Relaxed surfaces of LaSc3KSbAg6O12 (P312)

Miller indices refer to the conventional cell with roughly a = 5.8 Å, c = 12.6 Å. A slab's termination, or an adsorbate's site, needn't be the most stable one. Unless it was free, the lattice is the bulk crystal's, which may come from another functional.

A (11-20) slab (24 Ag, 4 K, 4 La, 48 O, 4 Sb and 12 Sc atoms), relaxed in r2SCAN with the first 34 atoms held:
96
Lattice="10.105 0 0 0 12.5718 0 0 0 26.9077" pbc="T T F"
Ag 0.038 3.116 11.355
O 0.08 5.186 11.455
Sc 1.684 0 11.995
La 5.052 0 11.995
Sc 8.421 0 11.995
Sb 1.684 6.286 11.995
K 5.052 6.286 11.995
Sc 8.421 6.286 11.995
O 0.08 7.386 12.535
Ag 0.038 9.456 12.636
O 10.103 11.518 12.761
O 2.954 7.386 13.114
Ag 3.062 9.456 13.101
O 3.19 11.518 13.072
O 6.917 11.518 13.07
Ag 7.005 9.456 13.166
O 7.071 7.386 13.254
Ag 1.953 3.116 13.741
O 2.018 5.186 13.654
O 1.864 1.054 13.838
O 8.242 1.054 13.835
Ag 8.114 3.116 13.807
O 8.006 5.186 13.794
O 5.051 1.054 14.147
Ag 5.09 3.116 14.272
O 5.133 5.186 14.372
La 0 0 14.912
Sc 3.368 0 14.912
Sc 6.737 0 14.912
K 0 6.286 14.912
Sc 3.368 6.286 14.912
Sb 6.737 6.286 14.912
O 5.133 7.386 15.452
Ag 5.09 9.456 15.553
O 7.812 5.431 7.947
O 2.194 5.23 8.009
O 1.928 1.103 8.138
Ag 2.094 3.183 8.096
Ag 7.94 3.282 8.102
O 8.185 1.2 8.187
O 5.049 1.001 8.308
Ag 5.05 3.01 8.555
K 0.016 6.416 8.599
La 0.001 0.204 8.932
O 5.114 5.017 8.907
Sc 3.395 0.199 9.135
Sc 6.712 0.236 9.136
Sc 3.354 6.062 9.209
Sb 6.673 6.148 9.268
O 5.193 7.438 9.385
Ag 5.16 9.485 9.76
O 5.061 11.529 9.845
O 1.852 11.542 10.073
O 8.252 11.563 10.058
O 7.982 7.383 10.16
Ag 8.077 9.494 10.239
O 2.007 7.37 10.323
Ag 1.966 9.474 10.312
O 7.069 5.157 10.913
O 3.203 1.059 10.975
O 6.901 1.063 10.992
Ag 3.077 3.112 10.975
Ag 6.989 3.105 10.96
O 3.004 5.167 11.035
O 10.104 1.043 11.152
O 5.051 11.528 15.756
O 8.057 7.405 15.873
Ag 1.936 9.467 15.948
Ag 8.13 9.46 15.933
O 1.848 11.509 15.916
O 8.255 11.513 15.933
O 2.017 7.415 15.994
Ag 7.019 3.097 16.596
O 7.06 5.202 16.584
Ag 3.025 3.078 16.669
O 2.93 5.189 16.747
O 3.2 1.009 16.849
O 6.904 1.03 16.834
O 0.008 1.043 17.063
Ag 0.107 3.087 17.148
O 0.14 5.134 17.523
Sb 1.62 6.424 17.64
Sc 8.407 6.509 17.699
Sc 1.66 12.335 17.771
Sc 8.447 12.373 17.773
O 0.061 7.554 18.001
La 5.054 12.368 17.975
K 5.068 6.156 18.308
Ag 10.103 9.562 18.352
O 10.102 11.571 18.6
O 3.133 11.371 18.72
Ag 2.887 9.29 18.806
Ag 7.146 9.389 18.812
O 6.98 11.469 18.77
O 7.247 7.342 18.899
O 2.759 7.141 18.961

A (10-10) slab (18 Ag, 3 K, 3 La, 36 O, 3 Sb and 9 Sc atoms), relaxed in r2SCAN with the first 24 atoms held:
72
Lattice="5.8341 0 0 0 12.5718 0 0 0 29.1938" pbc="T T F"
Ag 2.277 3.116 12.915
O 2.377 5.186 12.872
O 3.457 7.386 12.872
Ag 3.557 9.456 12.915
La 0 0 12.953
O 2.152 1.054 12.954
K 0 6.286 12.953
O 3.683 11.518 12.954
Sc 2.917 0 14.637
Sc 2.917 6.286 14.637
O 4.757 1.054 14.816
O 1.077 11.518 14.816
Ag 4.728 3.116 14.944
Ag 1.106 9.456 14.944
O 4.715 5.186 15.052
O 1.119 7.386 15.052
O 1.659 5.186 15.987
O 4.175 7.386 15.987
O 1.843 1.054 16.141
Ag 1.746 3.116 16.053
Ag 4.088 9.456 16.053
O 3.992 11.518 16.141
Sc 0 0 16.321
Sb 0 6.286 16.321
K 2.917 6.286 7.634
La 2.917 0 7.85
O 4.879 1.092 8.076
O 5.249 5.061 8.11
O 0.585 7.511 8.11
O 0.955 11.48 8.076
Ag 5.108 3.107 8.245
Ag 0.726 9.464 8.245
Sc 0 0 9.521
Sc 0 6.286 9.546
O 1.901 1.051 9.642
O 3.933 11.521 9.642
Ag 1.871 3.132 9.841
Ag 3.964 9.439 9.841
O 1.865 5.195 9.952
O 3.969 7.377 9.952
O 4.571 5.188 11.045
O 1.263 7.384 11.045
O 4.749 1.042 11.117
Ag 4.625 3.123 11.072
Ag 1.209 9.449 11.072
O 1.085 11.53 11.117
Sc 2.917 0 11.242
Sb 2.917 6.286 11.252
O 5.305 5.173 17.892
O 0.529 7.399 17.892
La 2.917 0 17.97
O 5.069 1.039 18.047
Ag 5.193 3.103 17.956
K 2.917 6.286 18.029
Ag 0.642 9.468 17.956
O 0.765 11.533 18.047
Sc 0 6.286 19.701
Sc 0 0 19.897
O 1.87 1.075 19.895
O 3.964 11.497 19.895
Ag 1.824 3.134 19.973
Ag 4.01 9.438 19.973
O 1.769 5.166 20.117
O 4.066 7.406 20.117
O 4.547 5.071 20.781
O 1.287 7.501 20.781
Ag 4.65 3.055 20.901
Ag 1.184 9.517 20.901
Sc 2.917 0 21.207
O 4.65 1.036 21.237
O 1.184 11.536 21.237
Sb 2.917 6.286 21.34

A (2-1-12) slab (24 Ag, 4 K, 4 La, 48 O, 4 Sb and 12 Sc atoms), relaxed in r2SCAN with the first 42 atoms held:
96
Lattice="10.105 0 0 0 13.8596 0 0 0 25.9143" pbc="T T F"
Ag 5.09 5.852 10.903
O 1.864 10.356 11.103
O 8.242 10.357 11.101
Ag 8.114 5.656 11.326
Ag 1.953 5.629 11.385
O 5.051 10.226 11.383
Sb 1.684 2.018 11.634
K 5.052 2.018 11.634
Sc 8.421 2.018 11.634
La 0 8.948 11.634
Sc 3.368 8.948 11.634
Sc 6.737 8.948 11.634
O 5.051 7.67 11.885
Ag 8.114 12.24 11.943
Ag 1.953 12.267 11.884
O 1.864 7.54 12.165
O 8.242 7.539 12.168
Ag 5.09 12.044 12.365
O 0.08 2.789 12.587
O 2.018 0.322 12.676
O 8.006 0.263 12.802
O 2.954 2.545 13.112
O 7.071 2.486 13.238
O 5.133 0.02 13.327
Ag 0.038 4.624 13.549
O 3.19 9.129 13.747
O 6.917 9.128 13.749
Ag 3.062 4.428 13.972
Ag 7.005 4.401 14.031
O 10.103 8.998 14.029
K 0 0.79 14.28
Sc 3.368 0.79 14.28
Sb 6.737 0.79 14.28
Sc 1.684 7.72 14.28
La 5.052 7.72 14.28
Sc 8.421 7.72 14.28
O 10.103 6.442 14.531
Ag 7.005 11.039 14.53
Ag 3.062 11.012 14.589
O 3.19 6.311 14.814
O 6.917 6.312 14.811
Ag 0.038 10.816 15.011
O 5.165 2.621 8.062
O 7.488 4.66 8.085
O 2.507 4.811 8.224
O 6.957 11.451 8.504
O 3.167 11.48 8.552
K 0 3.504 8.704
Ag 2.93 6.724 8.844
Ag 7.227 6.681 8.829
La 5.057 10.261 8.921
O 0.001 11.444 8.872
Sb 6.613 3.306 9.11
Sc 3.458 3.363 9.07
Sc 1.649 10.298 9.1
Sc 8.469 10.285 9.095
O 0 8.877 9.218
Ag 7.088 13.416 9.165
Ag 0.182 6.715 9.254
Ag 3.041 13.393 9.374
O 3.196 8.733 9.462
O 6.937 8.702 9.458
O 7.216 1.55 9.839
Ag 0.029 13.293 9.759
O 2.936 1.498 10.119
O 5.105 4.004 10.163
O 0.081 1.328 10.608
O 1.967 3.706 10.648
O 7.921 3.746 10.628
O 5.133 1.48 15.306
O 2.868 12.922 15.286
O 7.019 12.962 15.266
O 7.988 1.311 15.795
O 0.053 12.664 15.751
O 2.163 1.259 16.075
Ag 5.082 3.374 16.155
Ag 8.094 3.275 16.54
O 8.248 7.935 16.452
O 1.885 7.965 16.457
Ag 2.036 3.251 16.749
O 5.053 7.79 16.696
Ag 5.235 9.953 16.66
Sc 3.417 6.383 16.819
Sc 6.702 6.369 16.814
Sc 8.51 13.305 16.845
Sb 1.561 13.362 16.804
O 5.054 5.224 17.043
La 0.004 6.407 16.993
Ag 7.982 9.944 17.07
Ag 2.174 9.987 17.086
K 5.053 13.164 17.211
O 1.905 5.217 17.411
O 8.219 5.188 17.362
O 7.56 11.856 17.69
O 2.436 12.008 17.829
O 0.112 0.187 17.853
